Relaxed structures: Pnma YAlO3(001) on R3c BiAlO3(11-20)

1 cell of YAlO3(001) on 1 of BiAlO3(11-20), with [100] along [1-10-1]; the film is strained by +3.3% and +1.4% in the plane and −1.5% along its normal. The learned potential PET-MAD placed the film on the substrate, for up to three pairs of terminations. DFT then relaxed up to 6 Å on each side of the interface, with the rest of the substrate held and the rest of the film rigid, and the same atoms of each slab alone.

The interface (28 Al, 14 Bi, 84 O and 14 Y atoms), relaxed in r2SCAN+rVV10:
140
Lattice="5.3878 0 0 0.0728 7.5934 0 0 0 50.4" pbc="T T F"
O 2.088 2.393 7.151
O 1.519 5.845 7.331
Bi 0.89 3.89 7.94
O 3.318 0.109 8.006
Bi 0.171 0.002 8.389
Al 3.016 1.836 8.536
Al 2.897 6.042 8.586
O 2.832 4.226 8.852
O 4.528 1.928 9.53
O 4.516 6.167 9.654
O 1.822 1.906 9.904
O 1.698 6.447 9.859
O 0.555 4.067 10.848
Al 0.255 2.152 11.02
Al 0.34 5.932 11.104
Bi 2.764 3.925 11.152
Bi 2.682 0.223 11.289
O 0.401 0.295 11.455
O 1.914 5.855 12.343
O 4.4 2.397 12.396
O 1.726 2.326 12.496
O 4.619 5.865 12.622
O 3.153 0.262 13.597
Bi 0.063 0.044 13.811
Al 3.023 2.116 13.811
Bi 0.099 3.841 13.811
Al 3.06 5.913 13.811
O 3.189 4.058 14.025
O 4.582 2.068 15
O 1.712 6.168 15.084
O 4.406 6.168 15.214
O 1.888 2.068 15.298
O 0.495 4.058 16.273
Bi 2.757 0.044 16.487
Al 0.329 2.116 16.487
Bi 2.793 3.841 16.487
Al 0.366 5.913 16.487
O 0.459 0.262 16.701
O 1.925 5.865 17.675
O 4.37 2.372 17.76
O 1.676 2.372 17.889
O 4.619 5.865 17.974
O 3.153 0.262 18.948
Bi 0.063 0.044 19.162
Al 3.023 2.116 19.162
Bi 0.099 3.841 19.162
Al 3.06 5.913 19.162
O 3.189 4.058 19.376
O 4.566 2.069 20.395
O 1.71 6.176 20.431
O 1.86 2.053 20.611
O 4.418 6.175 20.579
O 0.515 4.06 21.611
Bi 2.752 0.089 21.848
Bi 2.804 3.878 21.798
Al 0.377 5.921 21.85
Al 0.355 2.13 21.855
O 0.493 0.26 22.102
O 1.97 5.772 22.995
O 1.791 2.424 23.15
O 4.488 2.359 23.273
O 4.64 5.796 23.371
O 3.073 0.246 24.22
Al 2.984 2.127 24.546
Bi 0.197 3.987 24.45
Al 3.043 5.938 24.533
Bi 0.072 0.187 24.566
O 3.224 4.056 24.902
O 1.548 1.84 25.715
O 1.575 6.233 25.674
O 4.214 1.836 26.024
O 4.261 6.277 26.031
O 0.239 4.037 26.777
Y 2.767 0.249 27.016
Al 0.383 2.131 27.146
Al 0.418 5.934 27.144
Y 3.353 4.026 27.215
O 0.49 0.238 27.567
O 1.956 2.497 28.201
O 1.986 5.578 28.184
O 4.637 2.467 28.632
O 4.665 5.601 28.63
O 3.16 0.24 29.238
Y 0.681 4.035 29.588
Al 3.053 2.134 29.685
Al 3.09 5.937 29.679
Y 0.032 0.239 29.77
O 2.953 4.035 30.114
O 1.46 1.785 30.722
O 1.506 6.281 30.719
O 4.154 1.788 31.187
O 4.202 6.282 31.183
O 0.255 4.034 31.793
Y 2.729 0.239 32.136
Al 0.36 2.136 32.224
Al 0.396 5.933 32.225
Y 3.378 4.034 32.313
O 0.464 0.239 32.655
O 1.951 2.486 33.265
O 1.977 5.585 33.267
O 4.644 2.486 33.728
O 4.67 5.584 33.727
O 3.158 0.238 34.338
Y 0.684 4.033 34.68
Al 3.054 2.136 34.769
Al 3.09 5.932 34.769
Y 0.035 0.239 34.858
O 2.949 4.034 35.2
O 1.463 1.786 35.809
O 1.509 6.282 35.81
O 4.157 1.786 36.273
O 4.202 6.281 36.273
O 0.255 4.034 36.883
Y 2.729 0.239 37.225
Al 0.36 2.136 37.313
Al 0.396 5.933 37.314
Y 3.378 4.034 37.402
O 0.464 0.239 37.744
O 1.967 2.493 38.316
O 1.993 5.576 38.318
O 4.637 2.494 38.823
O 4.663 5.575 38.822
O 3.182 0.239 39.443
Y 0.664 4.034 39.768
Al 3.056 2.139 39.858
Al 3.094 5.928 39.859
Y 0.009 0.24 39.983
O 2.912 4.033 40.296
O 1.435 1.85 40.76
O 1.48 6.22 40.762
O 4.16 1.837 41.434
O 4.21 6.232 41.435
O 0.139 4.032 42.181
Al 0.494 2.102 42.297
Al 0.533 5.968 42.298
Y 2.71 0.232 42.458
Y 3.143 4.02 42.496
O 0.419 0.24 42.64
O 2.037 2.279 43.271
O 2.072 5.771 43.269

The strained slab of Pnma YAlO3(001) alone (14 Al, 42 O and 14 Y atoms), relaxed in r2SCAN+rVV10:
70
Lattice="5.3878 0 0 0.0728 7.5934 0 0 0 30.24" pbc="T T F"
O 4.086 1.995 6.624
O 4.125 6.097 6.628
O 0.305 4.034 7.253
Y 2.973 0.258 7.389
Y 3.408 4.045 7.422
Al 0.231 2.168 7.6
Al 0.266 5.903 7.6
O 0.587 0.243 7.718
O 1.958 2.435 8.444
O 1.98 5.634 8.446
O 4.684 2.418 9.135
O 4.711 5.651 9.132
O 3.198 0.24 9.588
Y 0.72 4.032 9.915
Al 3.059 2.133 10.03
Al 3.093 5.939 10.028
Y 0.054 0.24 10.133
O 2.937 4.035 10.434
O 1.476 1.786 11.058
O 1.522 6.284 11.059
O 4.147 1.779 11.567
O 4.194 6.292 11.566
O 0.261 4.035 12.145
Y 2.735 0.24 12.488
Al 0.366 2.137 12.576
Al 0.402 5.934 12.577
Y 3.385 4.035 12.665
O 0.47 0.24 13.007
O 1.957 2.487 13.617
O 1.983 5.586 13.619
O 4.651 2.488 14.08
O 4.677 5.586 14.079
O 3.165 0.24 14.69
Y 0.691 4.035 15.032
Al 3.06 2.138 15.121
Al 3.096 5.934 15.121
Y 0.041 0.24 15.21
O 2.955 4.035 15.552
O 1.469 1.788 16.161
O 1.516 6.283 16.162
O 4.164 1.788 16.625
O 4.209 6.283 16.625
O 0.261 4.035 17.235
Y 2.735 0.24 17.577
Al 0.366 2.137 17.665
Al 0.402 5.934 17.666
Y 3.385 4.035 17.754
O 0.47 0.24 18.096
O 1.974 2.494 18.668
O 2 5.578 18.67
O 4.643 2.496 19.175
O 4.669 5.576 19.174
O 3.189 0.24 19.795
Y 0.671 4.035 20.12
Al 3.062 2.14 20.21
Al 3.1 5.929 20.212
Y 0.016 0.242 20.335
O 2.919 4.034 20.648
O 1.441 1.851 21.113
O 1.486 6.221 21.114
O 4.167 1.838 21.786
O 4.216 6.233 21.787
O 0.146 4.033 22.534
Al 0.501 2.103 22.649
Al 0.539 5.969 22.651
Y 2.716 0.234 22.81
Y 3.15 4.021 22.849
O 0.425 0.241 22.992
O 2.043 2.28 23.623
O 2.079 5.772 23.621

The interface (28 Al, 14 Bi, 84 O and 14 Y atoms), relaxed in r2SCAN+rVV10:
140
Lattice="5.3878 0 0 0.0728 7.5934 0 0 0 50.4" pbc="T T F"
O 4.176 2.322 7.149
O 4.414 5.783 7.312
Bi 5.238 3.905 8.046
Bi 5.234 0.099 8.223
O 3.051 0.223 8.212
Al 3.12 2.039 8.611
Al 3.126 5.962 8.65
O 3.176 4.07 8.756
O 4.565 1.868 9.69
O 1.669 6.189 9.668
O 1.837 2.037 9.866
O 4.433 6.305 9.876
O 0.485 4.061 10.877
Al 0.309 2.127 11.086
Al 0.368 5.93 11.091
Bi 2.72 0.138 11.179
Bi 2.724 3.9 11.175
O 0.496 0.266 11.423
O 1.932 5.84 12.298
O 4.388 2.368 12.41
O 1.702 2.361 12.495
O 4.619 5.865 12.605
O 3.153 0.262 13.58
Bi 0.063 0.044 13.794
Al 3.023 2.116 13.794
Bi 0.099 3.841 13.794
Al 3.06 5.913 13.794
O 3.189 4.058 14.008
O 4.582 2.068 14.982
O 1.712 6.168 15.067
O 4.406 6.168 15.196
O 1.888 2.068 15.281
O 0.495 4.058 16.255
Bi 2.757 0.044 16.469
Al 0.329 2.116 16.469
Bi 2.793 3.841 16.469
Al 0.366 5.913 16.469
O 0.459 0.262 16.683
O 4.37 2.372 17.742
O 1.925 5.865 17.658
O 1.676 2.372 17.872
O 4.619 5.865 17.956
O 3.153 0.262 18.931
Bi 0.063 0.044 19.145
Al 3.023 2.116 19.145
Bi 0.099 3.841 19.145
Al 3.06 5.913 19.145
O 3.189 4.058 19.359
O 4.599 2.074 20.326
O 1.734 6.158 20.453
O 4.423 6.176 20.527
O 1.916 2.068 20.657
O 0.507 4.054 21.589
Bi 2.77 0.026 21.84
Al 0.333 2.136 21.825
Bi 2.803 3.835 21.814
Al 0.356 5.902 21.818
O 0.457 0.273 22.021
O 4.353 2.414 23.088
O 1.879 5.859 23.097
O 4.558 5.817 23.245
O 1.684 2.399 23.261
O 3.187 0.266 24.247
Bi 0.153 0.115 24.44
Al 3.027 2.122 24.536
Bi 0.09 3.936 24.481
Al 3.084 5.95 24.545
O 3.232 4.062 24.89
O 4.631 1.892 25.638
O 4.56 6.279 25.764
O 1.917 6.2 26.004
O 1.962 1.932 26.067
O 0.446 4.045 26.789
Y 3.223 0.26 27.046
Al 0.355 2.13 27.144
Y 2.75 4.038 27.191
Al 0.37 5.951 27.157
O 0.204 0.257 27.555
O 4.129 2.475 28.174
O 4.165 5.588 28.203
O 1.454 2.475 28.643
O 1.489 5.61 28.631
O 2.882 0.243 29.247
Y 0.044 4.041 29.576
Al 3.03 2.145 29.682
Al 3.068 5.936 29.684
Y 0.622 0.246 29.777
O 3.17 4.038 30.113
O 4.612 1.795 30.72
O 4.659 6.292 30.724
O 1.918 1.793 31.186
O 1.964 6.286 31.185
O 0.476 4.042 31.793
Y 3.317 0.243 32.136
Al 0.335 2.143 32.224
Al 0.371 5.939 32.224
Y 2.74 4.042 32.313
O 0.194 0.244 32.655
O 4.142 2.491 33.266
O 4.168 5.59 33.264
O 1.448 2.491 33.727
O 1.474 5.589 33.728
O 2.888 0.244 34.338
Y 0.047 4.042 34.68
Al 3.029 2.143 34.769
Al 3.065 5.939 34.769
Y 0.623 0.244 34.857
O 3.17 4.042 35.2
O 4.61 1.794 35.81
O 4.656 6.289 35.809
O 1.916 1.794 36.272
O 1.961 6.289 36.273
O 0.476 4.042 36.882
Y 3.317 0.243 37.225
Al 0.335 2.143 37.314
Al 0.371 5.939 37.313
Y 2.74 4.042 37.402
O 0.194 0.244 37.744
O 4.125 2.499 38.317
O 4.151 5.583 38.316
O 1.456 2.501 38.821
O 1.482 5.581 38.822
O 2.864 0.243 39.443
Y 0.066 4.042 39.768
Al 3.025 2.147 39.859
Al 3.063 5.936 39.858
Y 0.649 0.242 39.983
O 3.206 4.043 40.295
O 4.639 1.856 40.762
O 4.684 6.226 40.76
O 1.909 1.844 41.435
O 1.959 6.239 41.433
O 0.592 4.044 42.181
Al 0.198 2.108 42.298
Al 0.237 5.974 42.297
Y 3.336 0.25 42.458
Y 2.976 4.056 42.496
O 0.239 0.243 42.639
O 4.046 2.304 43.269
O 4.082 5.797 43.27

The interface (28 Al, 14 Bi, 84 O and 14 Y atoms), relaxed in r2SCAN+rVV10:
140
Lattice="5.3878 0 0 0.0728 7.5934 0 0 0 50.4" pbc="T T F"
O 4.176 2.322 7.06
O 4.414 5.783 7.223
Bi 5.238 3.905 7.957
Bi 5.234 0.099 8.134
O 3.051 0.223 8.123
Al 3.12 2.039 8.522
Al 3.126 5.962 8.561
O 3.176 4.07 8.667
O 4.565 1.868 9.601
O 1.669 6.189 9.58
O 1.837 2.037 9.777
O 4.433 6.305 9.787
O 0.485 4.061 10.788
Al 0.309 2.127 10.997
Al 0.368 5.93 11.002
Bi 2.72 0.138 11.091
Bi 2.724 3.9 11.087
O 0.496 0.266 11.335
O 1.932 5.84 12.209
O 4.388 2.368 12.321
O 1.702 2.361 12.407
O 4.619 5.865 12.516
O 3.153 0.262 13.491
Bi 0.063 0.044 13.705
Al 3.023 2.116 13.705
Bi 0.099 3.841 13.705
Al 3.06 5.913 13.705
O 3.189 4.058 13.919
O 4.582 2.068 14.894
O 1.712 6.168 14.978
O 4.406 6.168 15.108
O 1.888 2.068 15.192
O 0.495 4.058 16.167
Bi 2.757 0.044 16.381
Al 0.329 2.116 16.381
Bi 2.793 3.841 16.381
Al 0.366 5.913 16.381
O 0.459 0.262 16.595
O 1.925 5.865 17.569
O 4.37 2.372 17.654
O 1.676 2.372 17.783
O 4.619 5.865 17.868
O 3.153 0.262 18.843
Bi 0.063 0.044 19.056
Al 3.023 2.116 19.056
Bi 0.099 3.841 19.056
Al 3.06 5.913 19.056
O 3.189 4.058 19.27
O 4.577 2.111 20.239
O 1.781 6.092 20.406
O 4.441 6.148 20.391
O 1.878 2.136 20.532
O 0.464 0.253 21.736
Al 0.323 2.056 21.726
O 0.473 4.078 21.693
Al 0.318 5.97 21.735
Bi 2.795 3.751 21.763
Bi 2.816 7.564 21.756
O 4.372 2.189 23.01
O 1.701 2.2 23.132
O 1.753 6.085 23.126
O 4.405 6.106 23.067
Bi 0.117 3.904 24.26
O 3.206 4.063 24.302
Bi 0.029 0.083 24.44
Al 3.004 2.173 24.474
Al 3.05 5.896 24.463
O 3.177 0.278 24.736
O 4.596 2.42 25.608
O 4.681 5.754 25.569
O 1.941 2.37 25.991
O 2.008 5.769 25.998
O 0.419 0.252 26.711
Y 3.279 4.048 26.947
Y 2.718 0.245 27.106
Al 0.358 2.157 27.062
Al 0.401 5.927 27.069
O 0.235 4.053 27.451
O 4.13 1.808 28.096
O 4.177 6.279 28.099
O 1.445 1.813 28.561
O 1.492 6.274 28.564
O 2.918 4.042 29.151
Y 0.009 0.25 29.493
Al 3.034 2.146 29.593
Al 3.072 5.943 29.595
Y 0.662 4.043 29.687
O 3.14 0.249 30.024
O 4.626 2.497 30.633
O 4.651 5.591 30.636
O 1.934 2.497 31.1
O 1.961 5.591 31.098
O 0.446 0.248 31.706
Y 3.359 4.043 32.049
Al 0.34 2.146 32.137
Al 0.377 5.942 32.138
Y 2.71 0.248 32.226
O 0.236 4.043 32.568
O 4.137 1.796 33.178
O 4.184 6.291 33.18
O 1.444 1.796 33.641
O 1.49 6.291 33.64
O 2.93 4.043 34.251
Y 0.016 0.249 34.593
Al 3.034 2.145 34.682
Al 3.071 5.943 34.682
Y 0.665 4.043 34.771
O 3.139 0.248 35.113
O 4.625 2.496 35.722
O 4.652 5.593 35.723
O 1.931 2.495 36.186
O 1.959 5.594 36.186
O 0.446 0.248 36.796
Y 3.359 4.043 37.138
Al 0.34 2.146 37.226
Al 0.377 5.942 37.227
Y 2.71 0.248 37.315
O 0.236 4.043 37.657
O 4.135 1.773 38.251
O 4.2 6.282 38.295
O 1.508 6.331 38.687
O 1.431 1.8 38.783
O 2.929 3.989 39.298
Y 0.039 0.232 39.78
Al 3.048 2.161 39.753
Al 3.079 5.926 39.761
Y 0.606 4.062 39.855
O 3.126 0.283 40.248
O 4.633 2.458 40.754
O 4.574 5.673 40.915
O 1.888 5.445 41.032
O 1.877 2.483 41.546
O 0.467 0.188 42.132
Al 0.16 2.348 42.322
Al 0.802 5.913 42.354
Y 2.895 0.473 42.457
Y 3.307 4.231 42.461
O 0.207 4.22 42.769
O 4.075 2.101 43.308
O 2.372 6.102 43.362

The strained slab of Pnma YAlO3(001) alone (14 Al, 42 O and 14 Y atoms), relaxed in r2SCAN+rVV10:
70
Lattice="5.3878 0 0 0.0728 7.5934 0 0 0 30.72" pbc="T T F"
O 2.018 2.184 6.74
O 3.791 5.784 6.695
O 0.497 0.073 7.267
Y 2.781 0.066 7.585
Y 3.189 3.817 7.58
Al 0.548 1.952 7.724
Al 5.355 5.975 7.689
O 0.247 4.107 7.907
O 4.221 1.818 8.492
O 4.286 6.447 9.016
O 1.595 6.214 9.119
O 1.462 1.837 9.289
O 2.971 4.01 9.787
Y 0.105 0.234 10.196
Al 3.048 2.136 10.287
Y 0.672 4.069 10.261
Al 3.088 5.964 10.278
O 3.162 0.307 10.733
O 4.666 2.492 11.251
O 4.663 5.561 11.35
O 1.967 5.608 11.739
O 1.957 2.526 11.784
O 0.471 0.253 12.385
Y 3.384 4.048 12.727
Al 0.365 2.151 12.816
Al 0.402 5.948 12.816
Y 2.735 0.254 12.905
O 0.262 4.049 13.247
O 4.162 1.802 13.856
O 4.209 6.296 13.858
O 1.469 1.801 14.32
O 1.515 6.296 14.319
O 2.955 4.049 14.93
Y 0.041 0.254 15.272
Al 3.059 2.151 15.361
Y 0.69 4.049 15.449
Al 3.096 5.948 15.361
O 3.164 0.253 15.792
O 4.65 2.501 16.401
O 4.677 5.599 16.402
O 1.956 2.501 16.864
O 1.984 5.599 16.864
O 0.471 0.253 17.474
Y 3.384 4.048 17.817
Al 0.365 2.151 17.905
Al 0.402 5.948 17.906
Y 2.735 0.254 17.994
O 0.262 4.049 18.336
O 4.16 1.778 18.93
O 4.225 6.287 18.974
O 1.533 6.336 19.366
O 1.456 1.805 19.462
O 2.954 3.995 19.977
Al 3.073 2.167 20.432
Al 3.104 5.932 20.44
Y 0.064 0.237 20.459
Y 0.631 4.067 20.534
O 3.151 0.289 20.927
O 4.658 2.463 21.432
O 4.599 5.679 21.594
O 1.913 5.45 21.71
O 1.903 2.489 22.225
O 0.492 0.193 22.811
Al 0.185 2.353 23
Al 0.827 5.919 23.033
Y 2.92 0.478 23.136
Y 3.332 4.236 23.14
O 0.232 4.226 23.448
O 4.1 2.107 23.986
O 2.397 6.107 24.04
